Relaxed structures: R-3m Bi2Se3(0001) on Pnma CuSbS2(001)

3 cells of Bi2Se3(0001) on 2 of CuSbS2(001), with [1-100] along [1-10]; the film is strained by +4.9% and −2.9% in the plane and −0.8% along its normal. The learned potential PET-MAD placed the film on the substrate, for up to three pairs of terminations. DFT then relaxed up to 6 Å on each side of the interface, with the rest of the substrate held and the rest of the film rigid, and the same atoms of each slab alone.

The strained slab of R-3m Bi2Se3(0001) alone (18 Bi and 27 Se atoms), relaxed in r2SCAN+rVV10:
45
Lattice="3.7688 6.0424 0 -3.7688 6.0424 0 0 0 40.32" pbc="T T F"
Se 0.936 3.642 7.091
Se -2.831 5.656 7.09
Se 0.94 7.671 7.09
Bi -1.536 3.642 8.605
Bi 2.234 5.656 8.603
Bi -1.533 7.67 8.602
Se -0.195 1.622 10.524
Se -0.194 5.654 10.525
Se -0.194 9.678 10.525
Bi 1.152 3.638 12.425
Bi -2.616 5.652 12.425
Bi 1.152 7.666 12.425
Se -1.323 3.635 13.96
Se 2.446 5.649 13.96
Se -1.323 7.663 13.96
Se -0.195 1.626 16.707
Se -0.195 5.654 16.707
Se -0.195 9.683 16.707
Bi 1.1 3.642 18.241
Bi -2.669 5.656 18.241
Bi 1.1 7.67 18.241
Se -1.386 3.637 20.16
Se 2.383 5.651 20.16
Se -1.386 7.665 20.16
Bi -0.104 1.623 22.084
Bi -0.104 5.652 22.084
Bi -0.104 9.68 22.084
Se 1.19 3.635 23.619
Se -2.579 5.649 23.619
Se 1.19 7.663 23.619
Se -1.451 3.64 26.366
Se 2.318 5.655 26.366
Se -1.451 7.669 26.366
Bi -0.157 1.627 27.9
Bi -0.157 5.656 27.9
Bi -0.157 9.684 27.9
Se 1.189 3.638 29.794
Se -2.58 5.653 29.794
Se 1.189 7.667 29.794
Bi -1.248 3.641 31.716
Bi 2.521 5.655 31.716
Bi -1.248 7.669 31.716
Se 0.054 1.624 33.23
Se 0.054 5.652 33.23
Se 0.054 9.681 33.23

The interface (18 Bi, 16 Cu, 32 S, 16 Sb and 27 Se atoms), relaxed in r2SCAN+rVV10:
109
Lattice="3.7688 6.0424 0 -3.7688 6.0424 0 0 0 69.12" pbc="T T F"
S 0.941 2.344 6.781
S 0.941 8.387 6.781
Cu 0.945 4.447 7.447
Cu 0.945 10.49 7.447
S -0.94 5.472 7.873
S 2.829 5.472 7.873
Sb -0.942 1.808 8.424
Sb -0.942 7.851 8.424
Sb 0.94 4.441 10.405
Sb 0.94 10.484 10.405
S -2.827 6.83 10.866
S 0.942 6.83 10.866
Cu -0.942 7.549 11.932
Cu 2.827 7.549 11.932
S -0.942 3.78 12.018
S -0.942 9.822 12.018
S -0.942 6.801 14.085
S 2.827 6.801 14.085
Cu -0.942 4.527 14.171
Cu -0.942 10.57 14.171
S 0.942 3.773 15.254
S 0.942 9.816 15.254
Sb -2.827 7.412 15.739
Sb 0.942 7.412 15.739
Sb -0.942 4.672 17.572
Sb 2.827 4.672 17.572
S -0.942 2.269 18.056
S -0.942 8.311 18.056
Cu 0.942 1.515 19.139
Cu 0.942 7.557 19.139
S -2.827 5.284 19.226
S 0.942 5.284 19.226
S 0.942 2.263 21.292
S 0.942 8.305 21.292
Cu -2.827 4.536 21.378
Cu 0.942 4.536 21.378
S -0.942 5.29 22.462
S 2.827 5.29 22.462
Sb -0.942 1.651 22.946
Sb -0.942 7.694 22.946
Sb 0.942 4.391 24.779
Sb 0.942 10.434 24.779
S -2.827 6.795 25.263
S 0.942 6.795 25.263
Cu -0.942 7.549 26.347
Cu 2.827 7.549 26.347
S -0.942 3.78 26.433
S -0.942 9.822 26.433
S -0.942 6.801 28.5
S 2.827 6.801 28.5
Cu -0.942 4.527 28.586
Cu -0.942 10.57 28.586
S 0.942 9.823 29.642
S 0.949 3.803 29.652
Sb 0.943 7.428 30.073
Sb -2.838 7.48 30.207
Sb -0.915 4.81 32.022
Sb 2.876 4.707 32.057
S -0.906 2.386 32.484
S -1.12 8.396 32.729
Cu 0.886 7.525 32.946
S 1.003 5.379 33.611
S -2.779 5.286 33.692
Cu 0.754 1.491 33.761
Se -0.423 1.771 36.07
Se -0.63 9.828 36.233
Se -0.654 5.812 36.286
Bi 0.717 3.778 37.73
Bi -3.083 5.806 37.745
Bi 0.673 7.828 37.762
Se -1.64 7.82 39.619
Se -1.735 3.775 39.665
Se 2.019 5.814 39.666
Bi -0.354 1.777 41.575
Bi -0.354 5.806 41.575
Bi -0.354 9.834 41.575
Se 0.94 3.788 43.111
Se -2.829 5.802 43.111
Se 0.94 7.817 43.111
Se -1.701 3.794 45.857
Se 2.068 5.808 45.857
Se -1.701 7.822 45.857
Bi -0.406 1.781 47.392
Bi -0.406 5.809 47.392
Bi -0.406 9.838 47.392
Se 0.877 3.79 49.311
Se -2.892 5.805 49.311
Se 0.877 7.819 49.311
Bi -1.61 3.791 51.234
Bi 2.159 5.806 51.234
Bi -1.61 7.82 51.234
Se -0.316 1.774 52.77
Se -0.316 5.802 52.77
Se -0.316 9.831 52.77
Se 0.812 3.794 55.516
Se -2.957 5.808 55.516
Se 0.812 7.822 55.516
Bi -1.663 3.795 57.051
Bi 2.106 5.809 57.051
Bi -1.663 7.824 57.051
Se -0.317 1.778 58.945
Se -0.317 5.806 58.945
Se -0.317 9.835 58.945
Bi 1.015 3.794 60.866
Bi -2.754 5.809 60.866
Bi 1.015 7.823 60.866
Se -1.452 3.792 62.381
Se 2.317 5.806 62.381
Se -1.452 7.82 62.381
